Relaxed structures from a DFT study of amorphous W36Si14N50

They can include metastable forms and reference structures, such as a clean host or a free molecule. Learned potentials proposed many of the starting structures, and made any amorphous part.

A host's cell (N56Si16W40), relaxed in r2SCAN with forces of up to 0.20 eV/Å left:
112
Lattice="11.1894 -0.1951 -0.0939 -0.1987 10.7981 0.0193 -0.0931 0.0174 11.0922" pbc="T T T"
N 5.105 2.03 0.032
N 2.637 7.919 0.036
W 8.97 2.695 0.062
Si 2.656 9.631 0.432
W 10.572 5.122 0.66
W 8.946 7.467 0.663
N 6.377 4.622 0.84
N 4.296 10.042 0.895
W 1.587 3.822 1.049
N 3.129 5.171 1.055
Si 5.991 3.001 1.235
N 10.736 3.114 1.29
N 9.719 9.155 1.285
Si 4.333 6.408 1.405
N 1.404 9.942 1.51
Si 8.781 10.59 1.47
N 7.499 2.196 1.593
N 10.638 6.775 1.876
W 1.762 6.581 1.965
N 7.491 6.936 1.98
W 0.17 8.858 2.245
N 7.234 10.044 2.174
W 5.331 10.172 2.478
W 9.176 2.906 2.613
N 9.45 0.77 2.814
N 5.293 3.547 2.786
W 6.447 5.464 2.839
N 1.92 3.097 2.932
W 3.507 4.458 3.019
W 9.089 6.056 3.049
N 5.333 0.971 3.3
N 8.07 4.31 3.339
W 0.241 4.406 3.251
W 7.458 0.968 3.543
N 2.042 7.644 3.745
W 7.135 8.359 3.83
N 4.964 8.966 3.904
W 4.03 6.865 3.972
N -0.063 9.358 4.132
N 6.002 6.713 4.309
N 10.732 5.699 4.417
W 5.413 2.586 4.603
N 10.13 3.045 4.559
W 9.318 10.293 4.612
Si 1.42 8.82 4.848
N 7.272 10.088 4.848
W 2.187 3.299 4.932
W 1.641 5.91 4.973
W 9.898 7.509 5.025
Si 10.671 1.494 5.225
N 6.493 4.219 5.245
N 2.665 9.935 5.214
N 1.17 1.527 5.33
W 8.13 3.15 5.291
N 3.732 1.818 5.37
W 7.466 6.089 5.51
Si 4.311 9.382 5.474
Si 3.856 4.963 5.696
Si 2.568 0.66 5.824
N 4.143 7.789 6.096
W 6.997 0.817 6.2
W 10.093 4.774 6.166
N 0.976 7.794 6.167
N 0.862 4.265 6.292
N 9.787 9.282 6.286
W 7.845 8.68 6.4
N 5.106 10.368 6.606
N 8.494 1.923 6.953
Si 5.466 7.013 7.012
W 3.783 2.777 7.202
W 5.845 4.374 7.2
W 9.754 0.316 7.312
N 5.831 2.173 7.278
N 8.029 5 7.318
W 0.915 2.378 7.368
N 2.449 0.886 7.547
N 10.725 6.152 7.589
W 2.558 7.496 7.597
W 10.644 8.141 7.66
N 6.256 8.354 8.013
N 8.736 7.723 8.1
Si 5.1 9.743 8.23
W 3.637 5.306 8.317
W 0.703 4.896 8.368
W 9.479 2.908 8.463
N 2.389 3.646 8.504
N 3.81 8.682 8.722
W 9.174 5.684 8.76
W 1.076 10.463 8.781
N 1.121 8.399 8.861
N 10.254 10.021 9.026
W 5.848 2.495 9.226
Si 7.459 7.918 9.219
N 5.621 0.197 9.331
N 5.435 4.56 9.346
N 7.64 2.531 9.429
W 2.405 1.881 9.535
Si 8.573 10.358 9.647
W 10.895 1.216 9.829
Si 3.771 7.416 9.922
N 7.566 6.421 10.066
N 2.904 -0.012 10.185
N 9.236 4.294 10.159
W 0.968 6.904 10.31
N 0.764 4.903 10.401
N 10.232 6.886 10.389
N 7.866 9.002 10.425
Si 6.127 5.59 10.56
Si 4.608 0.408 10.662
N 9.123 0.638 11.005
N 1.201 2.298 10.96
N 5.023 6.896 11.001

A host's cell (N56Si16W40), relaxed in r2SCAN with forces of up to 0.25 eV/Å left:
112
Lattice="11.0828 0.0322 0.0077 0.0315 11.0505 0.2128 0.0073 0.2097 10.8461" pbc="T T T"
Si 1.696 0.342 0.394
N 4.224 4.007 0.356
N 9.235 6.47 0.375
Si 1.712 6.009 0.474
Si 4.665 0.415 0.566
N 9.939 1.877 0.844
W 4.123 6.118 0.835
N 3.236 10.56 0.804
W 8.488 3.371 0.916
Si 7.617 6.529 0.901
Si 7.307 9.542 0.871
N 7.14 1.784 0.979
N 1.905 1.989 1.021
N 5.735 10.192 1.249
N 8.694 10.399 1.405
W 5.89 3.427 1.471
N 10.155 4.407 1.452
N 10.477 8.258 1.626
N 0.5 10.728 1.702
N 4.663 1.634 1.836
W 0.508 3.096 1.81
N 7.449 8.061 1.827
N 7.473 5.036 1.877
N 2.86 7.467 1.943
W 3.116 3.25 1.956
W 4.22 9.022 1.956
W 10.609 6.251 2.208
W 8.237 1.057 2.48
W 1.196 8.699 2.537
W 9.311 9.007 2.948
Si 4.804 5.04 2.956
Si 0.163 0.29 3.109
Si 5.569 0.996 3.241
Si 8.305 5.712 3.298
W 2.329 6.008 3.338
N 0.32 1.981 3.386
N 6.612 2.384 3.396
N 6.924 10.848 3.503
N 9.671 10.845 3.71
N 3.108 2.66 3.822
N 4.68 8.609 3.79
N 0.534 5.315 3.909
W 6.911 8.746 3.912
N 1.311 10.249 4.053
N 7.193 6.681 4.293
N 1.896 7.916 4.328
N 4.487 0.231 4.387
W 1.331 3.357 4.391
N 8.502 4.468 4.489
W 5.013 6.763 4.519
W 8.153 2.564 4.74
W 3.036 9.515 4.725
N 3.259 5.65 5.099
W 0.071 8.82 5.172
W 10.245 5.223 5.35
W 3.519 1.767 5.44
W 8.308 10.612 5.367
W 8.811 7.703 5.529
N 9.38 1.39 5.71
N 6.89 1.008 5.813
N 10.642 7.095 5.899
N 6.442 9.514 5.946
W 7.131 5.248 5.986
Si 5.554 10.991 6.03
W 5.981 2.956 6.237
Si 1.28 1.694 6.329
N 0.735 4.33 6.36
N 5.754 6.681 6.413
N 3.489 8.986 6.463
N 4.041 3.287 6.627
W 4.191 5.325 6.711
W 10.275 2.856 6.826
W 10.625 11.047 6.917
N 4.415 0.466 7.016
N 0.842 9.591 6.959
Si 6.403 8.183 7.078
W 2.529 10.787 7.318
N 8.66 10.611 7.514
W 8.077 1.518 7.577
N 8.085 8.023 7.6
W 9.194 6.08 7.805
N 6.266 2.528 8.008
N 7.42 5.32 8.013
Si 3.639 8.172 7.979
N 3.406 6.476 8.099
W 1.06 4.08 8.315
W 4.078 1.966 8.4
N 10.02 4.292 8.435
N 5.319 8.418 8.362
Si 8.462 9.361 8.757
W 1.014 1.392 8.87
N 2.565 2.955 9.01
N 10.461 6.93 8.966
N 2.719 9.235 8.959
W 0.756 9.904 9.16
Si 6.223 5.22 9.345
W 3.508 4.819 9.353
N 8.517 0.985 9.58
W 9.741 2.637 9.576
N 9.891 9.476 9.722
N 5.041 1.346 9.924
W 6.936 2.147 9.859
Si 5.875 8.221 9.931
N 1.395 5.05 10.044
N 7.226 9.302 10.029
W 10.486 5.297 10.3
N 6.879 4.046 10.479
N 6.401 6.633 10.467
W 10.922 7.916 10.667
W 2.499 8.708 10.894
W 10.21 11.246 10.876
N 4.515 8.255 10.999

A host's cell (N56Si16W40), relaxed in r2SCAN with forces of up to 0.23 eV/Å left:
112
Lattice="11.1036 0.0445 -0.0695 0.0469 10.8892 0.0297 -0.0707 0.0295 10.9502" pbc="T T T"
N 7.968 1.401 0.03
Si 8.38 5.487 0.319
N 9.964 7.89 0.465
W 3.505 2.278 0.618
W 9.767 0.868 0.654
N 1.602 7.457 0.666
Si 6.38 7.872 0.77
N 6.769 9.569 0.926
N 1.751 0.981 1.033
Si 6.866 2.229 0.995
N 5.305 5.052 1.408
N 7.562 6.667 1.395
W 2.744 10.126 1.364
W 1.034 5.566 1.629
N 4.831 7.749 1.596
W 0.29 8.726 1.629
N 0.465 3.459 1.686
N 7.502 3.586 1.839
W 9.591 3.979 1.964
N 10.569 10.54 2.064
N 4.259 0.139 2.248
Si 6.005 10.433 2.173
N 6.469 1.234 2.328
Si 1.325 2.115 2.295
W 9.534 7.032 2.293
W 3.828 4.421 2.471
N 9.276 1.899 2.586
N 2.905 2.629 2.607
N 10.59 5.481 2.935
W 6.505 5.071 2.986
N 2.611 5.98 2.952
W 4.055 7.403 3.155
N 2.824 8.977 3.215
W 4.668 1.876 3.302
Si 10.3 0.728 3.381
N 0.137 8.258 3.578
N 0.687 1.508 3.741
W 7.469 2.59 3.696
N 5.866 9.615 3.674
N 8.551 8.178 3.756
N 5.923 6.876 3.926
N 8.233 4.674 4.061
Si 6.87 8.321 4.189
W 3.884 10.376 4.307
Si 9.966 8.892 4.51
N 9.953 10.594 4.711
N 6.026 1.661 4.766
Si 4.929 4.282 4.755
W 9.983 5.26 4.975
W 2.685 5.381 5.064
W 1.691 8.469 5.067
N 8.686 2.252 5.213
N 0.732 5.598 5.255
N 3.406 7.384 5.299
N 1.99 10.409 5.261
W 1.681 1.517 5.459
N 2.86 3.415 5.912
W 7.262 4.708 5.886
N 6.572 8.341 5.9
N 10.957 8.626 5.977
W 4.334 1.773 6.074
N 8.882 6.346 6.119
W 5.256 6.644 6.054
N 5.481 3.552 6.325
N 4.533 10.505 6.319
N 7.309 0.079 6.392
N 0.484 2.714 6.398
W 11.094 10.75 6.4
W 7.023 2.103 6.476
W 9.706 2.998 6.601
Si 6.1 9.846 6.678
W 1.072 4.498 6.983
W 2.866 6.988 7.281
W 7.872 7.588 7.345
W 2.54 10.236 7.328
N 10.066 0.982 7.508
W 3.854 4.364 7.543
W 8.642 10.403 7.684
W 9.397 5.352 7.848
N 4.685 7.517 7.851
W 0.456 8.406 8
N 0.168 5.924 8.143
N 4.237 2.285 8.193
N 9.43 8.525 8.213
N 6.734 9.246 8.244
N 6.916 2.451 8.533
N 2.073 3.632 8.567
W 6.159 6.142 8.57
Si 7.517 4.065 8.661
N 2.163 0.52 8.909
W 8.849 1.698 9.005
Si 2.778 2.105 9.115
N 1.944 7.279 9.074
Si 5.238 8.637 9.102
Si 5.482 1.882 9.302
N 4.448 4.993 9.558
N 5.565 0.252 9.674
W 3.765 10.438 9.942
N 9.514 5.646 9.96
W 7.55 10.587 10.037
W 0.125 6.644 10.149
N 6.03 7.479 10.109
W 9.858 9.292 10.052
N 10.643 1.861 10.175
N 7.044 4.833 10.22
Si 2.265 8.49 10.261
W 2.76 4.318 10.369
W 0.848 10.774 10.395
W 10.476 3.79 10.675
N 0.951 4.932 10.671
Si 5.463 4.439 10.81
N 5.482 2.684 10.874

A host's cell (N56Si16W40), relaxed in r2SCAN with forces of up to 0.21 eV/Å left:
112
Lattice="10.8911 -0.09 -0.0372 -0.0895 11.0864 0.0678 -0.0329 0.0696 11.2169" pbc="T T T"
W 0.503 10.234 0.088
Si 3.897 3.74 0.183
W 0.953 4.443 0.374
W 8.356 6.259 0.523
Si 5.677 0.234 0.63
N 1.318 0.995 0.575
W 5.985 8.075 0.831
N 10.634 5.797 0.916
N 4.024 0.12 1.043
N 4.568 6.477 0.959
W 0.018 2.231 1.124
N 8.824 2.735 1.194
N 6.508 9.95 1.193
N 2.567 4.309 1.27
N 5.144 3.822 1.397
W 0.314 7.931 1.381
N 6.321 1.464 1.575
Si 9.552 4.432 1.646
W 8.491 9.621 1.646
W 6.151 5.557 1.76
N 9.214 7.704 1.836
N 1.985 7.541 1.94
N 0.01 9.952 2.085
Si 7.847 1.744 2.26
N 8.666 0.3 2.602
W 3.836 7.536 2.626
N 3.35 2.199 2.79
N 5.936 7.357 2.752
W 5.255 2.616 2.858
W 3.795 0.172 2.958
N 0.393 1.794 3.03
W 1.764 3.17 3.047
W 7.852 7.119 3.233
Si 0.471 0.02 3.302
N 3.79 9.25 3.332
N 7.291 2.63 3.602
Si 10.311 4.953 3.723
N 7.917 8.971 3.79
N 6.854 5.329 3.924
N 2.016 10.958 3.901
N 1.174 4.919 3.994
N 3.884 6.17 3.993
N 9.667 6.525 4.193
W 8.113 10.688 4.546
Si 5.612 0.044 4.644
N 4.836 3.679 4.565
N 10.179 10.502 4.578
Si 7.765 3.848 4.707
Si 5.238 5.332 4.699
W 9.756 8.429 4.798
N 0.914 8.301 4.864
N 9.446 4.133 4.957
W 2.256 6.732 5.076
W 2.566 9.473 5.189
N 2.321 2.6 5.282
Si 4.069 2.742 5.755
N 3.775 7.942 5.795
N 5.248 1.355 5.907
N 5.977 9.77 5.982
W 1.094 4.262 6.068
N 7.946 0.632 6.238
W 9.803 5.908 6.191
N 7.183 3.529 6.338
N 5.428 5.868 6.353
N 2.671 5.406 6.544
N 1.066 10.478 6.562
W 9.846 10.711 6.551
W 1.435 1.582 6.816
Si 6.753 1.88 6.768
W 5.599 7.929 6.81
Si 8.215 7.764 6.938
W 0.596 8.458 6.915
W 4.335 10.764 7.065
W 7.149 5.332 7.275
N 4.152 3.389 7.355
W 7.337 10.01 7.469
N 10.445 4.527 7.568
N 10.44 1.185 7.66
W 3.139 8.02 7.709
N 3.101 1.032 7.774
W 4.16 5.304 7.966
W 1.34 5.731 8.115
N 10.678 7.077 8.119
W 2.121 10.269 8.32
W 0.13 3.02 8.492
W 2.745 2.996 8.665
W 9.17 5.859 8.882
N 8.053 0.336 8.99
Si 6.643 1.38 9.091
Si 9.787 0.429 9.169
N 2.75 6.752 9.241
W 10.002 8.866 9.218
W 5.095 9.404 9.189
W 7.089 7.599 9.389
N 1.285 4.3 9.739
W 6.607 4.844 9.731
N 6.998 2.772 10.019
N 4.528 4.695 9.997
N 5.775 0.204 10.11
N 9.934 2.001 10.115
N 8.963 7.39 10.11
W 4.583 6.774 10.172
W 2.403 8.631 10.342
N 2.245 10.677 10.251
N 8.678 4.639 10.372
N 3.439 2.362 10.53
W 7.456 10.029 10.498
Si 8.555 2.931 10.665
N 0.5 8.24 10.656
N 4.264 8.766 10.991
N 9.347 9.999 11.115
Si 2.865 0.907 11.18
